Relaxed structures from a DFT study of a free-standing 0.8 nm thick (0001) film of MoP (P-6m2); 5 atomic layers, both faces Mo-terminated, with 5.5 N atoms/nm² adsorbed in an ordered layer on the top face

They can include metastable forms, forms that only their symmetry keeps from distorting, and reference structures, such as a clean host or a free molecule. Many lattices were held, and may come from another functional.

A film (6 Mo, 1 N and 4 P atoms), relaxed in PBEsol:
11
Lattice="4.8539 2.8024 0 -1.618 2.8024 0 0 0 21.4" pbc="T T F"
Mo 0.02 0.012 7.629
Mo 1.622 2.805 7.623
P 1.644 0.949 9.013
P 3.236 3.737 9.003
Mo 0.034 0.02 10.642
Mo 1.62 2.804 10.697
P 3.296 3.772 12.195
P 1.58 0.912 12.263
Mo 4.636 2.677 13.745
Mo 1.877 2.952 13.878
N 3.137 1.812 14.813

A film (6 Mo, 1 N and 4 P atoms), relaxed in r2SCAN:
11
Lattice="4.8539 2.8024 0 -1.618 2.8024 0 0 0 21.4" pbc="T T F"
Mo 0.016 0.01 7.595
Mo 1.627 2.808 7.593
P 1.638 0.946 8.987
P 3.241 3.74 8.979
Mo 0.026 0.015 10.647
Mo 1.626 2.807 10.697
P 3.291 3.769 12.227
P 1.579 0.912 12.254
Mo 4.658 2.689 13.774
Mo 1.868 2.947 13.91
N 3.133 1.809 14.837

A film (6 Mo, 1 N and 4 P atoms), relaxed in PBEsol:
11
Lattice="4.8539 2.8024 0 -1.618 2.8024 0 0 0 21.4" pbc="T T F"
Mo 0.027 0.016 7.624
Mo 1.559 2.769 7.635
P 3.223 3.73 8.974
P 1.603 0.926 9.058
Mo 4.753 2.745 10.667
Mo 1.67 2.833 10.67
P 1.562 0.903 12.068
P 3.242 3.741 12.423
Mo 0.21 0.122 13.794
Mo 1.483 2.725 13.834
N 1.75 1.011 14.753

A film (6 Mo, 1 N and 4 P atoms), relaxed in r2SCAN:
11
Lattice="4.8539 2.8024 0 -1.618 2.8024 0 0 0 21.4" pbc="T T F"
Mo -0.001 0 7.592
Mo 1.584 2.784 7.595
P 1.6 0.924 9.009
P 3.224 3.73 8.97
Mo 4.757 2.747 10.667
Mo 1.657 2.825 10.669
P 1.557 0.9 12.084
P 3.239 3.739 12.443
Mo 0.202 0.117 13.817
Mo 1.495 2.732 13.871
N 1.769 1.022 14.784
